Relaxed structures: I4/mmm Pt2Si(100) on I-42m Zr3GeO8(103)

4 cells of Pt2Si(100) on 2 of Zr3GeO8(103), with [02-1] along [3-1-1]; the film is strained by +1.7% and −3.9% in the plane and +1.5% along its normal. The learned potential PET-MAD placed the film on the substrate, for up to three pairs of terminations. DFT then relaxed up to 6 Å on each side of the interface, with the rest of the substrate held and the rest of the film rigid, and the same atoms of each slab alone.

The interface (14 Ge, 112 O, 48 Pt, 24 Si and 42 Zr atoms), relaxed in r2SCAN+rVV10:
240
Lattice="2.5044 9.1527 0 -10.0177 0 0 0 0 44.8" pbc="T T F"
O -6.808 0.07 6.58
O -1.799 0.07 6.58
O -6.119 3.359 6.561
O -1.11 3.359 6.561
Zr -7.375 1.903 7.125
Zr -2.366 1.903 7.125
O -6.349 6.215 7.614
O -1.34 6.215 7.614
O -8.972 0.418 7.728
O -3.963 0.418 7.728
Zr -5.119 7.798 7.804
Zr -0.11 7.798 7.804
Zr -5.231 4.389 8.046
Zr -0.222 4.389 8.046
O -3.937 6.036 8.172
O 1.072 6.036 8.172
O -8.618 3.064 8.305
O -3.609 3.064 8.305
O -6.273 1.914 8.84
O -1.264 1.914 8.84
Ge -5.031 0.636 9.091
Ge -0.022 0.636 9.091
O -3.626 8.404 9.243
O 1.383 8.404 9.243
O -6.508 4.461 9.597
O -1.499 4.461 9.597
Zr -7.539 6.26 9.62
Zr -2.53 6.26 9.62
O -6.103 7.789 9.648
O -1.094 7.789 9.648
O -9.069 1.229 10.422
O -4.06 1.229 10.422
Zr -7.586 2.815 10.456
Zr -2.577 2.815 10.456
O -3.882 4.55 10.521
O 1.127 4.55 10.521
O -6.584 1.032 11.285
O -1.575 1.032 11.285
Zr -4.951 8.338 11.252
Zr 0.058 8.338 11.252
O -3.437 7.016 11.376
O 1.572 7.016 11.376
O -6.04 6.244 11.727
O -1.031 6.244 11.727
Ge -4.994 4.836 11.883
Ge 0.015 4.836 11.883
O -6.078 3.432 12.039
O -1.069 3.432 12.039
O -8.499 2.648 12.377
O -3.49 2.648 12.377
O -6.528 8.658 12.509
O -1.519 8.658 12.509
Zr -5.009 1.296 12.596
Zr 0 1.296 12.596
O -3.94 5.187 13.26
O 1.069 5.187 13.26
Zr -7.513 6.9 13.311
Zr -2.504 6.9 13.311
O -3.94 8.613 13.361
O 1.069 8.613 13.361
Zr -7.513 3.352 14.026
Zr -2.504 3.352 14.026
O -6.528 5.142 14.112
O -1.519 5.142 14.112
O -5.994 1.999 14.244
O -0.986 1.999 14.244
O -8.582 1.216 14.582
O -3.573 1.216 14.582
Ge -5.009 8.956 14.741
Ge 0 8.956 14.741
O -6.078 7.543 14.9
O -1.069 7.543 14.9
O -3.49 6.76 15.238
O 1.519 6.76 15.238
O -4.023 3.617 15.37
O 0.986 3.617 15.37
Zr -5.009 5.407 15.456
Zr 0 5.407 15.456
O -6.444 0.145 16.121
O -1.435 0.145 16.121
Zr -5.009 1.859 16.171
Zr 0 1.859 16.171
O -6.444 3.572 16.222
O -1.435 3.572 16.222
Zr -7.513 7.463 16.887
Zr -2.504 7.463 16.887
O -9.032 0.101 16.973
O -4.023 0.101 16.973
O -5.994 6.111 17.105
O -0.985 6.111 17.105
O -3.573 5.327 17.443
O 1.435 5.327 17.443
Ge -7.513 3.915 17.602
Ge -2.504 3.915 17.602
O -8.582 2.502 17.76
O -3.573 2.502 17.76
O -5.994 1.719 18.099
O -0.986 1.719 18.099
O -4.023 7.729 18.231
O 0.986 7.729 18.231
Zr -7.513 0.366 18.317
Zr -2.504 0.366 18.317
O -6.444 4.257 18.981
O -1.435 4.257 18.981
Zr -5.009 5.971 19.032
Zr 0 5.971 19.032
O -6.444 7.684 19.083
O -1.435 7.684 19.083
Zr -5.009 2.422 19.747
Zr 0 2.422 19.747
O -4.023 4.212 19.833
O 0.986 4.212 19.833
O -8.499 1.07 19.965
O -3.49 1.07 19.965
O -6.078 0.286 20.304
O -1.069 0.286 20.304
Ge -7.513 8.026 20.462
Ge -2.504 8.026 20.462
O -3.573 6.614 20.621
O 1.435 6.614 20.621
O -5.988 5.835 20.96
O -0.96 5.783 20.997
O -6.556 2.685 21.059
O -1.505 2.692 21.101
Zr -7.513 4.482 21.172
Zr -2.508 4.461 21.153
O -1.398 8.356 21.798
Zr -7.511 0.933 21.9
Zr -2.522 0.94 21.854
O -3.956 2.671 21.871
O -6.486 8.397 21.86
O -8.972 2.625 21.96
Zr -4.946 6.477 22.605
Zr 0.005 6.517 22.656
O -8.482 5.144 22.828
O -3.427 5.155 22.819
O -4.037 8.293 22.751
O 0.951 8.356 22.792
O -5.991 4.378 23.169
Ge -4.92 2.959 23.343
O -0.995 4.402 23.343
Ge 0.081 2.988 23.404
O -6.099 1.625 23.451
O -1.155 1.694 23.567
O -3.605 0.924 23.666
O -8.507 0.809 23.806
O -6.523 6.73 23.85
O -1.584 6.806 23.886
Zr -7.416 8.517 23.98
Zr -2.493 8.642 24.088
O -3.751 3.247 24.643
Zr -7.367 4.946 24.739
O -8.856 3.283 24.765
Zr -2.459 5.064 24.774
O 1.109 6.678 24.903
O -4.023 6.477 24.96
Zr -2.511 1.473 25.29
Zr -7.419 1.628 25.402
O -6.082 0.146 25.593
O -6.48 3.296 25.575
O -0.676 0.513 25.747
O -0.81 8.708 25.679
O -6.249 8.276 25.892
O -1.88 3.325 26.123
Ge 0.034 7.234 26.243
O -1.294 5.988 26.287
O -6.277 5.742 26.385
Ge -4.979 6.999 26.411
Si -7.262 9.053 27.009
Si -2.399 3.234 27.744
Pt -8.134 1.055 28.23
Si -5.652 0.94 28.288
Pt -3.21 1.088 28.271
Pt -4.896 3.202 28.273
Pt 0.032 3.2 28.326
Pt -6.979 5.259 28.298
Pt -1.918 5.472 28.302
Pt 1.259 7.725 28.274
Pt -3.746 7.789 28.312
Si 0.668 5.418 28.533
Si -5.881 4.347 30.214
Pt -5.374 6.668 30.223
Pt -7.216 8.871 30.229
Si 0.3 8.961 30.174
Si -9.1 2.028 30.278
Pt -6.566 2.04 30.287
Pt -1.564 2.092 30.265
Pt -3.41 4.331 30.269
Si -2.855 6.628 30.259
Pt -0.341 6.646 30.331
Pt -2.186 8.933 30.272
Pt -8.367 4.309 30.402
Si -2.503 3.203 32.249
Si -6.264 7.784 32.217
Pt -8.135 0.925 32.267
Si -5.613 0.916 32.255
Pt -3.118 0.888 32.259
Pt -4.996 3.238 32.264
Pt -0.002 3.179 32.285
Pt -6.854 5.486 32.301
Pt -1.883 5.517 32.29
Si 0.627 5.497 32.282
Pt -3.771 7.758 32.265
Pt 1.256 7.815 32.272
Pt -6.565 2.037 34.272
Si -9.072 2.065 34.282
Pt -1.563 2.095 34.271
Pt -3.434 4.325 34.272
Pt -8.45 4.383 34.271
Si -5.942 4.354 34.282
Si -2.811 6.642 34.282
Pt -0.304 6.614 34.272
Pt -5.32 6.671 34.271
Pt -7.191 8.902 34.272
Si 0.319 8.93 34.282
Pt -2.189 8.959 34.271
Pt -8.126 0.93 36.242
Pt -3.132 0.909 36.24
Pt -4.996 3.218 36.242
Pt -0.002 3.197 36.24
Pt -6.889 5.486 36.24
Pt -1.865 5.506 36.242
Pt -3.759 7.774 36.24
Pt 1.265 7.794 36.242
Si -5.628 0.919 36.368
Si -2.498 3.208 36.368
Si 0.632 5.496 36.368
Si -6.255 7.784 36.368
Pt -1.498 2.029 38.226
Pt -6.624 2.086 38.233
Pt -8.385 4.317 38.226
Pt -3.493 4.374 38.233
Pt -5.255 6.605 38.226
Pt -0.363 6.663 38.233
Pt -2.124 8.893 38.226
Pt -7.25 8.951 38.233
Si -9.07 2.06 38.294
Si -5.94 4.348 38.294
Si -2.809 6.637 38.294
Si 0.321 8.925 38.294

The strained slab of I4/mmm Pt2Si(100) alone (48 Pt and 24 Si atoms), relaxed in r2SCAN+rVV10:
72
Lattice="2.5044 9.1527 0 -10.0177 0 0 0 0 23.04" pbc="T T F"
Si -5.617 0.964 6.464
Si -2.488 3.255 6.464
Si 0.642 5.543 6.464
Si -6.243 7.829 6.464
Pt -8.053 0.926 6.557
Pt -3.179 1.002 6.554
Pt -4.925 3.215 6.556
Pt -0.052 3.293 6.555
Pt -1.796 5.506 6.555
Pt -6.938 5.578 6.554
Pt 1.337 7.793 6.556
Pt -3.804 7.865 6.554
Si -9.062 2.111 8.443
Si -5.932 4.399 8.444
Si -2.801 6.687 8.446
Si 0.33 8.976 8.445
Pt -6.558 2.1 8.53
Pt -1.549 2.122 8.53
Pt -8.436 4.41 8.53
Pt -3.428 4.388 8.53
Pt -5.305 6.697 8.53
Pt -0.297 6.677 8.53
Pt -7.183 8.965 8.53
Pt -2.175 8.986 8.53
Pt -3.113 0.939 10.509
Pt -8.125 0.996 10.509
Si -5.619 0.968 10.506
Pt 0.017 3.227 10.508
Pt -4.994 3.284 10.509
Si -2.489 3.256 10.506
Pt -6.87 5.515 10.508
Si 0.642 5.544 10.506
Pt -1.863 5.572 10.509
Si -6.245 7.832 10.506
Pt -3.74 7.804 10.508
Pt 1.267 7.861 10.509
Si -9.062 2.112 12.522
Pt -6.555 2.084 12.512
Pt -1.554 2.141 12.511
Pt -8.441 4.429 12.511
Si -5.932 4.4 12.522
Pt -3.425 4.372 12.512
Pt -5.31 6.718 12.511
Si -2.801 6.688 12.522
Pt -0.294 6.66 12.512
Pt -7.181 8.948 12.512
Pt -2.18 9.006 12.511
Si 0.329 8.977 12.522
Pt -8.117 0.977 14.482
Pt -3.123 0.956 14.48
Pt 0.008 3.244 14.48
Pt -4.986 3.265 14.482
Pt -6.879 5.532 14.48
Pt -1.856 5.553 14.482
Pt -3.749 7.821 14.48
Pt 1.275 7.841 14.482
Si -5.619 0.966 14.608
Si -2.488 3.254 14.608
Si 0.642 5.543 14.608
Si -6.245 7.831 14.608
Si -9.061 2.107 16.534
Pt -6.614 2.133 16.473
Pt -1.488 2.076 16.466
Pt -8.375 4.364 16.466
Si -5.93 4.395 16.534
Pt -3.484 4.421 16.473
Pt -5.245 6.652 16.466
Si -2.8 6.683 16.534
Pt -0.353 6.709 16.473
Pt -2.114 8.94 16.466
Pt -7.24 8.998 16.473
Si 0.331 8.972 16.534

The interface (14 Ge, 112 O, 48 Pt, 24 Si and 42 Zr atoms), relaxed in r2SCAN+rVV10:
240
Lattice="2.5044 9.1527 0 -10.0177 0 0 0 0 44.8" pbc="T T F"
O -6.207 2.054 6.607
O -1.198 2.054 6.607
O -3.372 8.246 7.027
O 1.637 8.246 7.027
O -6.733 4.545 7.158
O -1.724 4.545 7.158
O -5.871 7.387 7.248
O -0.862 7.387 7.248
Ge -5.344 0.73 7.275
Ge -0.335 0.73 7.275
Zr -7.442 6.287 7.696
Zr -2.433 6.287 7.696
O -8.724 1.075 7.84
O -3.716 1.075 7.84
Zr -7.372 2.912 8.116
Zr -2.363 2.912 8.116
O -3.859 4.529 8.303
O 1.15 4.529 8.303
Zr -5.043 8.286 8.745
Zr -0.034 8.286 8.745
O -6.293 0.906 8.908
O -1.284 0.906 8.908
O -3.573 6.98 9.295
O 1.435 6.98 9.295
O -6.164 6.138 9.496
O -1.155 6.138 9.496
Ge -4.954 4.817 9.633
Ge 0.055 4.817 9.633
O -6.017 3.383 9.747
O -1.008 3.383 9.747
O -8.417 2.551 10.134
O -3.408 2.551 10.134
O -6.497 8.637 10.196
O -1.488 8.637 10.196
Zr -4.963 1.278 10.477
Zr 0.046 1.278 10.477
O -3.961 5.133 11.079
O 1.048 5.133 11.079
Zr -7.538 6.908 11.125
Zr -2.529 6.908 11.125
O -3.859 8.67 11.233
O 1.149 8.67 11.233
Zr -7.536 3.353 11.807
Zr -2.527 3.353 11.807
O -6.543 5.135 11.919
O -1.535 5.135 11.919
O -5.994 1.999 12.048
O -0.986 1.999 12.048
O -8.582 1.216 12.386
O -3.573 1.216 12.386
Ge -5.009 8.956 12.545
Ge 0 8.956 12.545
O -6.078 7.543 12.703
O -1.069 7.543 12.703
O -3.49 6.76 13.041
O 1.519 6.76 13.041
O -4.023 3.617 13.174
O 0.986 3.617 13.174
Zr -5.009 5.407 13.26
Zr 0 5.407 13.26
O -6.444 0.145 13.924
O -1.435 0.145 13.924
Zr -5.009 1.859 13.975
Zr 0 1.859 13.975
O -6.444 3.572 14.026
O -1.435 3.572 14.026
Zr -7.513 7.463 14.69
Zr -2.504 7.463 14.69
O -9.032 0.101 14.776
O -4.023 0.101 14.776
O -5.994 6.111 14.909
O -0.985 6.111 14.909
O -3.573 5.327 15.247
O 1.435 5.327 15.247
Ge -7.513 3.915 15.405
Ge -2.504 3.915 15.405
O -8.582 2.502 15.564
O -3.573 2.502 15.564
O -5.994 1.719 15.902
O -0.986 1.719 15.902
O -4.023 7.729 16.034
O 0.986 7.729 16.034
Zr -7.513 0.366 16.12
Zr -2.504 0.366 16.12
O -6.444 4.257 16.785
O -1.435 4.257 16.785
Zr -5.009 5.971 16.835
Zr 0 5.971 16.835
O -6.444 7.684 16.886
O -1.435 7.684 16.886
Zr -5.009 2.422 17.551
Zr 0 2.422 17.551
O -4.023 4.212 17.637
O 0.986 4.212 17.637
O -8.499 1.07 17.769
O -3.49 1.07 17.769
O -6.078 0.286 18.107
O -1.069 0.286 18.107
Ge -7.513 8.026 18.266
Ge -2.504 8.026 18.266
O -3.573 6.614 18.424
O 1.435 6.614 18.424
O -5.994 5.83 18.763
O -0.986 5.83 18.763
O -6.528 2.688 18.895
O -1.519 2.688 18.895
Zr -7.513 4.478 18.981
Zr -2.504 4.478 18.981
O -6.444 8.369 19.645
O -1.435 8.369 19.645
Zr -7.513 0.929 19.696
Zr -2.504 0.929 19.696
O -8.949 2.643 19.747
O -3.94 2.643 19.747
Zr -5.009 6.534 20.411
Zr 0 6.534 20.411
O -4.023 8.324 20.497
O 0.986 8.324 20.497
O -8.499 5.181 20.63
O -3.49 5.181 20.63
O -1.065 4.421 20.949
O -6.082 4.383 20.995
Ge -4.994 2.984 21.136
Ge -0.006 3.004 21.113
O -6.078 1.585 21.279
O -1.06 1.592 21.262
O -8.493 0.803 21.596
O -3.471 0.802 21.622
O -1.531 6.808 21.746
O -6.529 6.773 21.754
Zr -7.479 8.566 21.769
Zr -2.467 8.618 21.826
O -8.939 3.304 22.5
O -3.955 3.316 22.535
Zr -7.54 5.027 22.583
Zr -2.534 5.047 22.553
O -3.946 6.74 22.619
O 1.047 6.693 22.609
Zr -7.513 1.486 23.236
Zr -2.425 1.525 23.32
O -1.496 3.35 23.256
O -0.939 0.091 23.371
O -6.52 3.285 23.426
O -5.932 0.233 23.49
O -5.978 8.575 23.786
O -1.008 8.552 23.801
Ge 0.032 7.135 24.007
Ge -4.935 7.156 24.027
O -1.058 5.724 24.135
O -6.069 5.785 24.198
O -8.475 4.834 24.585
O -3.491 4.784 24.603
O -3.893 1.787 24.73
Zr -0.101 3.478 24.703
O -8.814 1.837 24.751
Zr -5.072 3.438 24.787
O -1.279 1.711 25.191
O 1.256 7.482 25.248
Zr 0.04 0.166 25.271
O -3.708 7.437 25.264
Zr -4.925 0.05 25.388
O -6.173 1.716 25.762
Zr -7.432 6.001 25.928
Zr -2.35 5.771 25.99
O -1.307 7.486 26.175
O -1.08 4.229 26.306
O -6.427 7.724 26.261
O -5.866 4.469 26.47
Pt -7.079 1.863 27.728
Si -6.442 4.103 28.011
Pt -1.794 3.194 28.13
Pt -5.489 7.99 28.139
Pt -4.622 0.659 28.225
Si -2.269 0.874 28.159
Pt 0.08 0.904 28.152
Si 0.831 3.091 28.245
Pt -0.305 7.676 28.154
Pt -8.471 5.288 28.252
Pt -3.733 5.57 28.307
Si -3.095 7.755 28.324
Si -5.791 1.982 30.007
Pt -5.261 4.269 30.059
Si -2.67 4.281 30.123
Pt -6.991 6.528 30.148
Si 0.512 6.54 30.133
Pt -8.252 1.959 30.198
Pt -3.266 2 30.176
Pt -0.172 4.234 30.202
Pt -1.966 6.58 30.189
Si -6.443 8.82 30.164
Pt -3.95 8.836 30.247
Pt 1.111 8.833 30.176
Pt -4.842 0.869 32.143
Si -6.101 5.397 32.135
Pt -3.619 5.377 32.13
Si -2.343 0.838 32.156
Pt 0.146 0.816 32.165
Pt -6.704 3.089 32.166
Si 0.793 3.125 32.165
Pt -1.727 3.152 32.188
Pt 1.428 5.432 32.166
Pt -5.476 7.706 32.197
Si -2.954 7.689 32.175
Pt -0.449 7.673 32.179
Pt -3.277 1.947 34.167
Pt -8.293 2.004 34.167
Si -5.784 1.975 34.177
Pt -0.146 4.235 34.167
Pt -5.162 4.293 34.167
Si -2.654 4.263 34.177
Pt -7.033 6.523 34.167
Pt -2.032 6.581 34.167
Si 0.477 6.552 34.177
Si -6.41 8.84 34.177
Pt -3.903 8.812 34.167
Pt 1.099 8.869 34.167
Pt -4.838 0.84 36.138
Pt 0.156 0.819 36.135
Pt -6.732 3.107 36.135
Pt -1.708 3.128 36.138
Pt -3.601 5.396 36.135
Pt 1.423 5.416 36.138
Pt -5.464 7.704 36.138
Pt -0.47 7.684 36.135
Si -2.341 0.829 36.264
Si 0.79 3.118 36.264
Si -6.097 5.406 36.264
Si -2.967 7.694 36.264
Pt -8.227 1.939 38.122
Pt -3.336 1.996 38.128
Pt -5.097 4.227 38.122
Pt -0.205 4.284 38.128
Pt -1.966 6.515 38.122
Pt -7.093 6.572 38.128
Pt 1.164 8.803 38.122
Pt -3.962 8.861 38.128
Si -5.782 1.97 38.189
Si -2.652 4.258 38.189
Si 0.479 6.547 38.189
Si -6.408 8.835 38.189
